Relaxed structures from a DFT study of Cr on Se's site in free-standing monolayer 2H-MoSe2

They can include metastable forms and reference structures, such as a clean host or a free molecule. Learned potentials proposed many of the starting structures, and made any amorphous part.

A slab (CrMo36Se71, charge -2, net moment 6 μB), relaxed in r2SCAN+rVV10:
108
Lattice="19.822 0 0 -9.911 17.1663 0 0 0 19" pbc="T T F"
Se 0.011 1.914 7.673
Se 3.363 1.889 7.704
Se 16.481 1.884 7.721
Se -1.645 4.773 7.748
Se 1.668 4.841 7.698
Se 8.216 16.179 7.716
Se 6.63 1.905 7.802
Se 9.916 1.906 7.827
Se 13.208 1.903 7.812
Se 4.968 4.777 7.801
Se 8.271 4.77 7.828
Se 11.57 4.768 7.834
Se 14.872 4.763 7.812
Se -3.303 7.626 7.817
Se 6.615 7.638 7.828
Se 9.918 7.631 7.842
Se 13.219 7.626 7.84
Se -0.003 7.657 7.789
Se 3.314 7.652 7.803
Se -4.96 10.488 7.838
Se -1.659 10.494 7.824
Se 1.647 10.5 7.817
Se 4.956 10.494 7.826
Se 8.262 10.492 7.833
Se 11.564 10.491 7.84
Se -3.306 13.345 7.825
Se -0.009 13.348 7.823
Se 3.287 13.341 7.814
Se 6.598 13.341 7.811
Se -6.613 13.352 7.818
Se 9.908 13.352 7.813
Se -8.258 16.216 7.753
Se -4.94 16.199 7.79
Se -1.65 16.206 7.818
Se 1.636 16.204 7.814
Se 4.917 16.188 7.779
Mo 19.738 0.023 9.322
Mo 18.166 2.791 9.323
Mo 1.699 2.906 9.273
Mo 3.308 0.022 9.411
Mo 4.955 2.842 9.428
Mo 14.889 2.841 9.446
Mo -3.283 5.701 9.447
Mo 0.029 5.722 9.409
Mo 3.285 5.734 9.431
Mo -8.269 14.332 9.447
Mo 8.248 14.329 9.446
Mo 6.594 17.144 9.402
Mo 8.26 2.858 9.478
Mo 11.57 2.855 9.482
Mo 6.612 5.725 9.468
Mo 9.918 5.719 9.492
Mo 13.231 5.709 9.484
Mo -4.947 8.574 9.49
Mo -1.648 8.58 9.468
Mo 1.649 8.587 9.46
Mo 4.955 8.587 9.479
Mo 8.262 8.587 9.492
Mo 11.569 8.583 9.498
Mo -3.304 11.444 9.487
Mo -0.005 11.443 9.479
Mo 3.299 11.444 9.478
Mo 6.605 11.448 9.482
Mo -6.612 11.454 9.49
Mo 9.908 11.456 9.483
Mo -4.96 14.311 9.468
Mo -1.657 14.304 9.479
Mo 1.645 14.302 9.475
Mo 4.941 14.302 9.458
Mo -3.306 17.164 9.46
Mo -0.002 17.16 9.478
Mo 3.296 17.153 9.459
Se -1.577 4.648 11.044
Se -8.338 16.341 11.047
Se 3.2 1.918 11.057
Se 6.582 1.903 11.117
Se 9.912 1.903 11.134
Se 13.246 1.895 11.116
Se 16.608 1.867 11.069
Se 1.61 4.688 11.059
Se 14.908 4.738 11.114
Se 4.929 4.753 11.085
Se 8.251 4.764 11.135
Se 11.578 4.758 11.142
Se -3.279 7.594 11.125
Se 0.005 7.601 11.1
Se 3.288 7.614 11.117
Se 6.601 7.623 11.136
Se 9.913 7.628 11.149
Se 13.228 7.617 11.145
Se -4.956 10.49 11.143
Se -1.652 10.48 11.135
Se 1.648 10.481 11.13
Se 4.952 10.493 11.136
Se 8.258 10.503 11.142
Se 11.56 10.503 11.145
Se -6.628 13.39 11.126
Se -3.315 13.359 11.134
Se -0.005 13.35 11.134
Se 3.302 13.353 11.129
Se 6.609 13.378 11.118
Se 9.904 13.395 11.111
Se -4.983 16.233 11.1
Se -1.664 16.216 11.129
Se 1.653 16.211 11.129
Se 4.965 16.216 11.096
Se 8.267 16.296 11.076
Cr 0.283 1.963 11.327

A slab (CrMo36Se71, charge -2, net moment 2 μB), relaxed in HSE06:
108
Lattice="19.6876 0 0 -9.8438 17.05 0 0 0 19" pbc="T T F"
Se 0.001 1.895 7.701
Se 3.319 1.88 7.742
Se 16.372 1.881 7.745
Se -1.646 4.772 7.747
Se 1.645 4.774 7.745
Se -8.173 16.08 7.748
Se 8.172 16.079 7.747
Se 6.571 1.895 7.833
Se 13.119 1.894 7.833
Se 4.924 4.737 7.829
Se 14.764 4.736 7.829
Se -3.286 7.585 7.831
Se 0 7.599 7.817
Se 3.287 7.585 7.831
Se -1.641 10.426 7.842
Se 1.642 10.426 7.842
Se -6.559 13.254 7.833
Se -3.277 13.257 7.843
Se 0 13.259 7.847
Se 3.277 13.256 7.842
Se 6.559 13.254 7.832
Se 9.845 13.257 7.827
Se -4.902 16.09 7.815
Se -1.633 16.101 7.842
Se 1.633 16.101 7.841
Se 4.903 16.09 7.814
Se 9.844 1.895 7.852
Se 8.206 4.736 7.852
Se 11.483 4.736 7.852
Se 6.563 7.579 7.853
Se 9.844 7.577 7.86
Se 13.125 7.578 7.853
Se -4.922 10.417 7.852
Se 4.923 10.417 7.851
Se 8.204 10.419 7.853
Se 11.485 10.419 7.854
Mo -0.002 0.003 9.329
Mo -1.64 2.838 9.332
Mo 1.646 2.839 9.328
Mo 3.28 0.007 9.422
Mo 16.409 0.005 9.422
Mo 0 5.676 9.423
Mo 9.844 -0.001 9.494
Mo 4.903 2.83 9.455
Mo 8.197 2.84 9.495
Mo 11.492 2.84 9.495
Mo 14.786 2.83 9.456
Mo -3.263 5.675 9.456
Mo 3.262 5.675 9.455
Mo 6.558 5.678 9.491
Mo 9.844 5.68 9.503
Mo 13.131 5.678 9.492
Mo -4.915 8.519 9.495
Mo -1.643 8.523 9.478
Mo 1.643 8.523 9.478
Mo 4.916 8.52 9.495
Mo 8.202 8.526 9.503
Mo 11.487 8.526 9.503
Mo -6.561 11.374 9.496
Mo -3.28 11.367 9.494
Mo 0 11.365 9.492
Mo 3.281 11.367 9.494
Mo 6.562 11.373 9.495
Mo 9.844 11.377 9.492
Mo -8.205 14.226 9.456
Mo -4.923 14.209 9.478
Mo -1.641 14.209 9.492
Mo 1.642 14.209 9.492
Mo 4.923 14.209 9.477
Mo 8.206 14.226 9.455
Mo -3.283 17.048 9.477
Mo 3.284 17.047 9.477
Se 3.19 1.89 11.068
Se 6.531 1.893 11.123
Se 9.844 1.893 11.14
Se 13.158 1.892 11.123
Se 16.5 1.889 11.067
Se -1.59 4.656 11.066
Se 1.59 4.656 11.065
Se 4.892 4.719 11.11
Se 8.195 4.731 11.144
Se 11.494 4.731 11.144
Se 14.796 4.718 11.111
Se 0 7.547 11.102
Se -3.266 7.551 11.126
Se 3.266 7.551 11.125
Se 6.554 7.571 11.143
Se 9.844 7.576 11.149
Se 13.135 7.571 11.143
Se -4.92 10.418 11.141
Se -1.638 10.41 11.136
Se 1.64 10.41 11.136
Se 4.921 10.418 11.14
Se 8.205 10.431 11.143
Se 11.483 10.431 11.143
Se -6.577 13.288 11.125
Se -3.289 13.267 11.136
Se 0 13.26 11.138
Se 3.29 13.267 11.135
Se 6.577 13.289 11.123
Se 9.844 13.294 11.114
Se -4.948 16.117 11.104
Se -1.647 16.106 11.136
Se 1.648 16.106 11.136
Se 4.948 16.116 11.104
Se -8.246 16.189 11.063
Se 8.245 16.186 11.063
Cr 0.015 1.892 11.299

A slab (CrMo36Se71, charge +1, net moment 5 μB), relaxed in HSE06:
108
Lattice="19.6876 0 0 -9.8438 17.05 0 0 0 19" pbc="T T F"
Se 0 1.896 7.546
Se 3.282 1.914 7.628
Se 16.406 1.914 7.628
Se -1.657 4.73 7.628
Se 1.657 4.73 7.628
Se -8.219 16.095 7.629
Se 8.219 16.095 7.629
Se 6.561 1.906 7.695
Se 9.844 1.903 7.707
Se 13.127 1.906 7.695
Se 4.928 4.741 7.695
Se 8.206 4.742 7.711
Se 11.483 4.742 7.711
Se 14.76 4.741 7.695
Se -3.29 7.573 7.695
Se 0 7.58 7.679
Se 3.29 7.573 7.695
Se 6.567 7.58 7.711
Se 9.844 7.58 7.717
Se 13.121 7.58 7.711
Se -4.928 10.418 7.707
Se -1.644 10.419 7.695
Se 1.645 10.419 7.696
Se 4.929 10.418 7.708
Se 8.206 10.418 7.711
Se 11.482 10.418 7.711
Se -6.572 13.259 7.695
Se -3.285 13.26 7.695
Se 0 13.262 7.697
Se 3.285 13.26 7.695
Se 6.572 13.259 7.695
Se 9.844 13.256 7.696
Se -4.921 16.104 7.678
Se -1.64 16.109 7.695
Se 1.641 16.109 7.695
Se 4.922 16.104 7.678
Mo 0 0.066 9.229
Mo -1.586 2.812 9.227
Mo 1.586 2.812 9.227
Mo 3.242 0.024 9.289
Mo 6.552 0.009 9.338
Mo 9.844 0.004 9.349
Mo 13.136 0.009 9.338
Mo 16.446 0.024 9.289
Mo 4.896 2.843 9.333
Mo 14.792 2.843 9.333
Mo 0 5.64 9.289
Mo -3.269 5.662 9.333
Mo 3.269 5.662 9.333
Mo -1.642 8.513 9.338
Mo 1.642 8.513 9.338
Mo -3.283 11.367 9.35
Mo 0 11.363 9.345
Mo 3.284 11.367 9.35
Mo -8.216 14.233 9.333
Mo -4.933 14.215 9.338
Mo -1.645 14.213 9.344
Mo 1.646 14.213 9.345
Mo 4.934 14.215 9.338
Mo 8.216 14.233 9.334
Mo 8.196 2.846 9.357
Mo 11.492 2.845 9.357
Mo 6.56 5.683 9.359
Mo 9.844 5.685 9.366
Mo 13.129 5.683 9.359
Mo -4.92 8.519 9.357
Mo 4.92 8.519 9.357
Mo 8.203 8.527 9.366
Mo 11.485 8.527 9.366
Mo -6.568 11.374 9.357
Mo 6.569 11.374 9.358
Mo 9.844 11.373 9.359
Se 3.183 1.891 10.943
Se 16.505 1.891 10.943
Se -1.587 4.654 10.944
Se 1.588 4.654 10.943
Se -8.248 16.193 10.944
Se 8.249 16.193 10.944
Se 6.535 1.896 10.993
Se 9.844 1.895 11.004
Se 13.153 1.896 10.993
Se 4.906 4.728 10.994
Se 8.198 4.734 11.013
Se 11.49 4.734 11.013
Se 14.782 4.728 10.994
Se 0 7.536 10.965
Se -3.268 7.555 10.993
Se 3.268 7.555 10.993
Se 6.557 7.576 11.013
Se 9.844 7.579 11.018
Se 13.131 7.576 11.013
Se -4.921 10.422 11.004
Se -1.639 10.41 10.993
Se 1.639 10.41 10.993
Se 4.921 10.422 11.004
Se 8.203 10.428 11.014
Se 11.485 10.428 11.013
Se -6.576 13.287 10.993
Se -3.29 13.27 10.993
Se 0 13.263 10.992
Se 3.29 13.27 10.993
Se 6.576 13.287 10.993
Se 9.844 13.282 10.995
Se -4.959 16.126 10.964
Se -1.651 16.109 10.993
Se 1.652 16.109 10.993
Se 4.96 16.126 10.964
Cr 0.001 1.906 11.454

A slab (CrMo36Se71, net moment 4 μB), relaxed in HSE06:
108
Lattice="19.6876 0 0 -9.8438 17.05 0 0 0 19" pbc="T T F"
Se 0.001 1.904 7.622
Se 3.323 1.883 7.666
Se 16.366 1.884 7.667
Se -1.649 4.752 7.689
Se 1.65 4.753 7.688
Se 0 7.583 7.749
Se -8.22 16.101 7.707
Se -4.911 16.089 7.741
Se 4.911 16.089 7.741
Se 8.22 16.101 7.707
Se 6.576 1.894 7.751
Se 9.844 1.894 7.766
Se 13.113 1.894 7.751
Se 4.93 4.739 7.753
Se 8.207 4.739 7.772
Se 11.481 4.739 7.772
Se 14.758 4.739 7.753
Se -3.289 7.575 7.764
Se 3.289 7.575 7.764
Se 6.567 7.581 7.778
Se 9.844 7.582 7.784
Se 13.121 7.581 7.779
Se -4.928 10.418 7.78
Se -1.644 10.416 7.769
Se 1.644 10.416 7.769
Se 4.929 10.418 7.78
Se 8.206 10.421 7.784
Se 11.482 10.421 7.784
Se -6.573 13.26 7.768
Se -3.282 13.252 7.766
Se 0 13.253 7.768
Se 3.282 13.252 7.766
Se 6.573 13.26 7.768
Se 9.844 13.262 7.77
Se -1.636 16.096 7.759
Se 1.636 16.096 7.759
Mo -0.001 0.081 9.312
Mo 1.655 2.797 9.263
Mo 18.034 2.795 9.264
Mo 3.267 0.014 9.353
Mo 6.562 -0.001 9.399
Mo 13.126 -0.001 9.399
Mo 16.421 0.014 9.353
Mo 4.912 2.832 9.383
Mo 8.201 2.839 9.416
Mo 11.487 2.839 9.416
Mo 14.776 2.831 9.383
Mo 0 5.657 9.36
Mo 3.274 5.662 9.391
Mo 6.562 5.679 9.419
Mo 9.844 5.682 9.428
Mo 13.126 5.679 9.419
Mo 16.414 5.662 9.391
Mo -1.641 8.513 9.41
Mo 1.641 8.513 9.41
Mo 4.921 8.518 9.426
Mo 8.203 8.527 9.434
Mo 11.485 8.527 9.434
Mo 14.767 8.518 9.426
Mo -6.567 11.374 9.43
Mo -3.282 11.363 9.423
Mo 0 11.359 9.419
Mo 3.282 11.363 9.423
Mo 6.568 11.374 9.429
Mo 9.844 11.376 9.432
Mo -8.214 14.235 9.406
Mo -4.926 14.209 9.408
Mo -1.642 14.205 9.414
Mo 1.643 14.205 9.414
Mo 4.927 14.209 9.408
Mo 8.214 14.235 9.406
Mo 0 17.046 9.412
Se 3.212 1.882 11.006
Se 6.542 1.891 11.05
Se 13.146 1.89 11.05
Se 16.476 1.882 11.006
Se -1.597 4.634 10.998
Se 1.597 4.635 10.998
Se 4.907 4.716 11.047
Se 14.781 4.716 11.047
Se 0 7.537 11.039
Se -4.947 16.119 11.031
Se 4.947 16.119 11.03
Se -8.24 16.203 11.01
Se 8.24 16.202 11.01
Se 9.844 1.889 11.064
Se 8.199 4.728 11.072
Se 11.49 4.728 11.072
Se -3.269 7.546 11.059
Se 3.27 7.546 11.059
Se 6.558 7.569 11.077
Se 9.844 7.575 11.082
Se 13.13 7.569 11.077
Se -4.921 10.418 11.075
Se -1.639 10.405 11.067
Se 1.64 10.405 11.067
Se 4.922 10.418 11.075
Se 8.203 10.427 11.083
Se 11.485 10.427 11.083
Se -6.575 13.289 11.064
Se -3.287 13.265 11.065
Se 0 13.258 11.064
Se 3.287 13.265 11.064
Se 6.575 13.289 11.064
Se 9.844 13.29 11.067
Se -1.648 16.104 11.058
Se 1.648 16.104 11.058
Cr 0.004 2.102 11.378

A slab (CrMo36Se71, net moment 4 μB), relaxed in HSE06:
108
Lattice="19.6876 0 0 -9.8438 17.05 0 0 0 19" pbc="T T F"
Se 0.001 1.904 7.621
Se 3.322 1.883 7.665
Se 16.367 1.885 7.667
Se -1.649 4.75 7.69
Se 1.649 4.754 7.687
Se -0.001 7.583 7.748
Se -8.221 16.101 7.706
Se -4.912 16.089 7.74
Se 4.91 16.089 7.739
Se 8.22 16.1 7.705
Se 6.575 1.894 7.75
Se 9.844 1.894 7.766
Se 13.113 1.895 7.751
Se 4.93 4.739 7.751
Se 8.207 4.738 7.771
Se 11.481 4.738 7.771
Se 14.758 4.739 7.753
Se -3.289 7.574 7.764
Se 3.289 7.575 7.762
Se 6.567 7.581 7.777
Se 9.844 7.581 7.783
Se 13.121 7.58 7.778
Se -4.929 10.417 7.779
Se -1.645 10.416 7.768
Se 1.643 10.416 7.768
Se 4.928 10.418 7.778
Se 8.206 10.421 7.782
Se 11.481 10.421 7.783
Se -6.573 13.26 7.767
Se -3.282 13.252 7.765
Se -0.001 13.253 7.766
Se 3.281 13.252 7.764
Se 6.572 13.26 7.766
Se 9.844 13.262 7.768
Se -1.636 16.096 7.758
Se 1.635 16.096 7.758
Mo -0.003 0.081 9.311
Mo 1.654 2.799 9.261
Mo 18.036 2.793 9.266
Mo 3.266 0.014 9.352
Mo 6.561 -0.001 9.398
Mo 13.126 -0.001 9.398
Mo 16.421 0.014 9.352
Mo 4.912 2.832 9.382
Mo 8.201 2.839 9.415
Mo 11.487 2.839 9.415
Mo 14.776 2.832 9.383
Mo 0 5.658 9.36
Mo 3.274 5.662 9.39
Mo 6.562 5.679 9.417
Mo 9.844 5.682 9.427
Mo 13.126 5.679 9.419
Mo 16.413 5.661 9.391
Mo -1.641 8.513 9.41
Mo 1.641 8.513 9.409
Mo 4.921 8.519 9.425
Mo 8.203 8.527 9.433
Mo 11.484 8.527 9.433
Mo 14.767 8.518 9.426
Mo -6.568 11.374 9.428
Mo -3.282 11.363 9.422
Mo 0 11.359 9.418
Mo 3.282 11.363 9.421
Mo 6.567 11.374 9.428
Mo 9.844 11.376 9.43
Mo -8.215 14.235 9.404
Mo -4.927 14.209 9.407
Mo -1.643 14.205 9.413
Mo 1.642 14.205 9.413
Mo 4.926 14.209 9.406
Mo 8.214 14.235 9.404
Mo 0 17.046 9.411
Se 3.212 1.883 11.005
Se 6.541 1.891 11.049
Se 13.146 1.89 11.049
Se 16.476 1.881 11.007
Se -1.596 4.634 10.997
Se 1.597 4.636 10.997
Se 4.907 4.717 11.045
Se 14.781 4.716 11.047
Se 0 7.537 11.038
Se -4.948 16.119 11.03
Se 4.947 16.119 11.029
Se -8.242 16.203 11.009
Se 8.238 16.202 11.009
Se 9.844 1.889 11.063
Se 8.198 4.728 11.071
Se 11.489 4.728 11.071
Se -3.269 7.546 11.058
Se 3.27 7.547 11.057
Se 6.557 7.57 11.076
Se 9.844 7.575 11.081
Se 13.13 7.569 11.077
Se -4.922 10.418 11.074
Se -1.64 10.405 11.066
Se 1.64 10.405 11.066
Se 4.922 10.418 11.073
Se 8.203 10.427 11.081
Se 11.484 10.427 11.082
Se -6.575 13.289 11.063
Se -3.287 13.265 11.064
Se 0 13.258 11.063
Se 3.287 13.265 11.063
Se 6.574 13.288 11.062
Se 9.843 13.29 11.065
Se -1.648 16.104 11.057
Se 1.648 16.103 11.057
Cr 0.011 2.101 11.379

A slab (CrMo36Se71, charge -1, net moment 3 μB), relaxed in HSE06:
108
Lattice="19.6876 0 0 -9.8438 17.05 0 0 0 19" pbc="T T F"
Se 0 1.896 7.697
Se 3.318 1.881 7.737
Se 16.371 1.881 7.738
Se -1.646 4.776 7.738
Se 1.646 4.776 7.738
Se -8.173 16.081 7.737
Se 8.173 16.081 7.738
Se 6.572 1.896 7.818
Se 9.844 1.896 7.836
Se 13.116 1.896 7.818
Se 4.925 4.74 7.815
Se 8.205 4.738 7.837
Se 11.483 4.738 7.837
Se 14.763 4.74 7.815
Se -3.286 7.588 7.819
Se 0 7.604 7.803
Se 3.286 7.588 7.819
Se 6.564 7.581 7.837
Se 9.844 7.58 7.843
Se 13.125 7.581 7.837
Se -4.922 10.421 7.836
Se -1.641 10.429 7.827
Se 1.642 10.429 7.827
Se 4.922 10.421 7.836
Se 8.203 10.42 7.836
Se 11.486 10.42 7.836
Se -6.558 13.255 7.818
Se -3.275 13.258 7.826
Se 0 13.263 7.831
Se 3.275 13.258 7.826
Se 6.558 13.255 7.818
Se 9.844 13.259 7.814
Se -4.901 16.093 7.802
Se -1.633 16.102 7.826
Se 1.634 16.102 7.827
Se 4.901 16.093 7.802
Mo 0 -0.001 9.324
Mo -1.643 2.845 9.324
Mo 1.644 2.845 9.324
Mo 3.281 0.002 9.415
Mo 16.408 0.002 9.415
Mo 4.909 2.835 9.445
Mo 14.779 2.835 9.446
Mo -3.267 5.678 9.446
Mo 0 5.684 9.415
Mo 3.268 5.678 9.446
Mo -8.202 14.225 9.445
Mo 8.203 14.225 9.445
Mo 6.565 0 9.466
Mo 9.844 -0.001 9.481
Mo 13.123 0 9.466
Mo 8.2 2.841 9.482
Mo 11.488 2.841 9.482
Mo 6.558 5.683 9.479
Mo 9.844 5.683 9.489
Mo 13.13 5.683 9.479
Mo -4.918 8.525 9.482
Mo -1.64 8.529 9.466
Mo 1.641 8.529 9.466
Mo 4.918 8.525 9.482
Mo 8.202 8.528 9.489
Mo 11.486 8.528 9.489
Mo -6.562 11.373 9.482
Mo -3.279 11.37 9.481
Mo 0 11.369 9.479
Mo 3.279 11.37 9.481
Mo 6.563 11.373 9.482
Mo 9.844 11.374 9.479
Mo -4.919 14.209 9.466
Mo -1.64 14.21 9.479
Mo 1.641 14.21 9.479
Mo 4.92 14.209 9.466
Se 3.194 1.891 11.058
Se 6.536 1.895 11.115
Se 9.844 1.894 11.131
Se 13.153 1.895 11.115
Se 16.495 1.891 11.058
Se -1.592 4.664 11.059
Se 1.593 4.664 11.058
Se 4.896 4.723 11.103
Se 8.195 4.734 11.133
Se 11.493 4.734 11.133
Se 14.792 4.723 11.103
Se -3.266 7.557 11.115
Se 0 7.555 11.096
Se 3.267 7.557 11.115
Se 6.555 7.574 11.133
Se 9.844 7.58 11.138
Se 13.133 7.574 11.133
Se -4.92 10.422 11.131
Se -1.639 10.414 11.127
Se 1.639 10.414 11.127
Se 4.921 10.422 11.131
Se 8.204 10.431 11.133
Se 11.484 10.431 11.133
Se -6.575 13.287 11.114
Se -3.286 13.268 11.126
Se 0 13.263 11.129
Se 3.287 13.268 11.127
Se 6.575 13.287 11.115
Se 9.844 13.293 11.103
Se -4.943 16.117 11.095
Se -1.647 16.107 11.126
Se 1.648 16.107 11.127
Se 4.943 16.117 11.096
Se -8.243 16.183 11.058
Se 8.244 16.183 11.058
Cr 0 1.896 11.303

A slab (CrMo36Se71, charge +1, net moment 5 μB), relaxed in rev-vdW-DF2:
108
Lattice="19.8217 0 0 -9.9108 17.1661 0 0 0 19" pbc="T T F"
Se 0 1.908 7.572
Se 3.31 1.922 7.668
Se 6.608 1.917 7.744
Se 13.214 1.918 7.743
Se 16.512 1.922 7.667
Se -1.668 4.768 7.666
Se 1.668 4.767 7.667
Se 4.961 4.772 7.742
Se 14.86 4.772 7.741
Se -3.313 7.626 7.743
Se 0 7.632 7.728
Se 3.312 7.625 7.744
Se -1.656 10.49 7.746
Se 1.656 10.489 7.746
Se -6.616 13.346 7.744
Se -3.307 13.349 7.747
Se 3.307 13.349 7.746
Se 6.615 13.346 7.743
Se 9.911 13.345 7.741
Se 0 13.352 7.749
Se -8.268 16.2 7.668
Se -4.954 16.212 7.729
Se -1.651 16.217 7.747
Se 1.651 16.217 7.746
Se 4.954 16.212 7.728
Se 8.269 16.2 7.667
Se 9.911 1.915 7.758
Se 8.261 4.772 7.761
Se 11.56 4.772 7.76
Se 6.611 7.63 7.76
Se 9.911 7.63 7.766
Se 13.21 7.63 7.76
Se -4.962 10.487 7.758
Se 4.961 10.487 7.758
Se 8.261 10.487 7.76
Se 11.561 10.487 7.76
Mo 0 0.065 9.285
Mo -1.595 2.831 9.284
Mo 1.596 2.829 9.284
Mo 3.261 0.025 9.357
Mo 6.596 0.009 9.411
Mo 9.911 0.003 9.424
Mo 13.226 0.009 9.41
Mo 16.561 0.024 9.355
Mo 4.927 2.859 9.402
Mo 8.252 2.864 9.43
Mo 11.571 2.864 9.43
Mo 14.895 2.858 9.401
Mo -3.287 5.7 9.4
Mo 0 5.674 9.355
Mo 3.287 5.699 9.401
Mo 6.603 5.72 9.43
Mo 9.911 5.722 9.439
Mo 13.218 5.72 9.43
Mo -1.654 8.57 9.41
Mo 1.654 8.57 9.41
Mo 4.953 8.575 9.43
Mo 8.259 8.583 9.438
Mo 11.563 8.583 9.438
Mo 14.868 8.576 9.43
Mo -3.306 11.443 9.423
Mo 0 11.439 9.418
Mo 3.306 11.443 9.423
Mo 6.613 11.45 9.429
Mo 9.911 11.449 9.43
Mo 13.208 11.45 9.43
Mo -8.271 14.331 9.401
Mo -4.968 14.311 9.411
Mo -1.657 14.309 9.419
Mo 1.657 14.308 9.418
Mo 4.968 14.31 9.41
Mo 8.271 14.331 9.4
Se 3.197 1.905 11.033
Se 16.627 1.904 11.032
Se -1.596 4.678 11.033
Se 1.595 4.677 11.033
Se -8.31 16.307 11.033
Se 8.31 16.305 11.032
Se 6.577 1.909 11.088
Se 9.912 1.907 11.1
Se 13.246 1.909 11.087
Se 4.935 4.757 11.085
Se 8.253 4.766 11.108
Se 11.569 4.766 11.108
Se 14.886 4.757 11.084
Se -3.289 7.603 11.087
Se 0 7.581 11.056
Se 3.289 7.602 11.087
Se 6.601 7.626 11.108
Se 9.911 7.63 11.113
Se 13.22 7.626 11.108
Se -4.955 10.491 11.099
Se -1.65 10.478 11.089
Se 1.65 10.478 11.089
Se 4.955 10.491 11.099
Se 8.259 10.498 11.108
Se 11.562 10.498 11.108
Se -6.624 13.378 11.087
Se -3.314 13.359 11.089
Se 0 13.352 11.088
Se 3.314 13.36 11.089
Se 6.623 13.378 11.086
Se 9.911 13.374 11.084
Se -4.998 16.237 11.058
Se -1.663 16.218 11.09
Se 1.664 16.218 11.089
Se 4.999 16.237 11.056
Cr 0.004 1.914 11.428

A slab (CrMo36Se71, net moment 4 μB), relaxed in rev-vdW-DF2:
108
Lattice="19.8217 0 0 -9.9108 17.1661 0 0 0 19" pbc="T T F"
Se 0.008 1.915 7.669
Se 3.352 1.89 7.714
Se 16.501 1.911 7.741
Se 1.66 4.82 7.714
Se 8.254 16.201 7.744
Se 6.619 1.911 7.812
Se 9.913 1.911 7.831
Se 13.209 1.913 7.817
Se -1.662 4.756 7.763
Se 4.965 4.776 7.802
Se 8.266 4.773 7.831
Se 11.564 4.772 7.837
Se 14.865 4.77 7.822
Se -3.31 7.622 7.828
Se -0.008 7.641 7.804
Se 3.312 7.64 7.813
Se 6.613 7.636 7.832
Se 9.914 7.634 7.844
Se 13.214 7.631 7.844
Se -4.963 10.489 7.845
Se -1.661 10.491 7.83
Se 1.649 10.493 7.823
Se 4.958 10.493 7.831
Se 8.262 10.494 7.838
Se 11.562 10.493 7.844
Se -3.31 13.346 7.831
Se -0.007 13.349 7.828
Se 3.297 13.347 7.821
Se 6.609 13.348 7.818
Se -6.619 13.353 7.829
Se 9.91 13.354 7.823
Se -8.277 16.215 7.766
Se -4.951 16.203 7.805
Se -1.652 16.211 7.823
Se 1.643 16.212 7.82
Se 4.938 16.204 7.798
Mo 1.67 2.872 9.311
Mo 3.282 0.021 9.433
Mo 16.535 0.012 9.431
Mo 19.769 0.071 9.379
Mo 18.199 2.785 9.376
Mo 0.005 5.695 9.432
Mo 6.6 0.004 9.485
Mo 9.908 0 9.498
Mo 13.214 0.002 9.483
Mo 14.888 2.85 9.475
Mo 4.94 2.86 9.458
Mo 8.256 2.862 9.5
Mo 11.569 2.861 9.503
Mo -3.288 5.697 9.481
Mo 3.292 5.711 9.459
Mo 6.605 5.723 9.495
Mo 9.912 5.723 9.512
Mo 13.22 5.717 9.508
Mo -4.952 8.576 9.514
Mo -1.654 8.574 9.493
Mo 1.65 8.577 9.484
Mo 4.953 8.583 9.5
Mo 8.259 8.587 9.512
Mo 11.564 8.586 9.518
Mo -3.307 11.444 9.509
Mo -0.003 11.44 9.5
Mo 3.301 11.444 9.498
Mo -6.614 11.455 9.514
Mo 6.609 11.453 9.504
Mo 9.908 11.455 9.509
Mo -8.275 14.336 9.483
Mo -4.966 14.31 9.494
Mo -1.658 14.307 9.5
Mo 1.65 14.306 9.495
Mo 4.956 14.307 9.484
Mo 8.259 14.334 9.477
Se 3.209 1.914 11.097
Se 16.603 1.886 11.117
Se -1.591 4.656 11.103
Se 1.607 4.684 11.097
Se 4.935 4.758 11.141
Se 0.001 7.588 11.137
Se -4.992 16.237 11.138
Se 4.981 16.229 11.132
Se -8.327 16.326 11.104
Se 8.281 16.302 11.118
Se 6.577 1.913 11.153
Se 9.91 1.906 11.172
Se 13.24 1.904 11.16
Se 14.889 4.749 11.161
Se 8.251 4.766 11.175
Se 11.568 4.763 11.181
Se -3.287 7.597 11.169
Se 3.291 7.603 11.153
Se 6.6 7.626 11.176
Se 9.909 7.63 11.187
Se 13.22 7.623 11.186
Se -4.957 10.491 11.183
Se -1.651 10.479 11.173
Se 1.649 10.478 11.167
Se 4.952 10.493 11.172
Se 8.256 10.501 11.182
Se 11.558 10.502 11.187
Se -6.628 13.386 11.17
Se -3.314 13.36 11.173
Se -0.002 13.352 11.169
Se 3.307 13.357 11.165
Se 6.615 13.379 11.161
Se 9.904 13.385 11.163
Se -1.665 16.219 11.167
Se 1.657 16.215 11.164
Cr 0.221 2.052 11.331
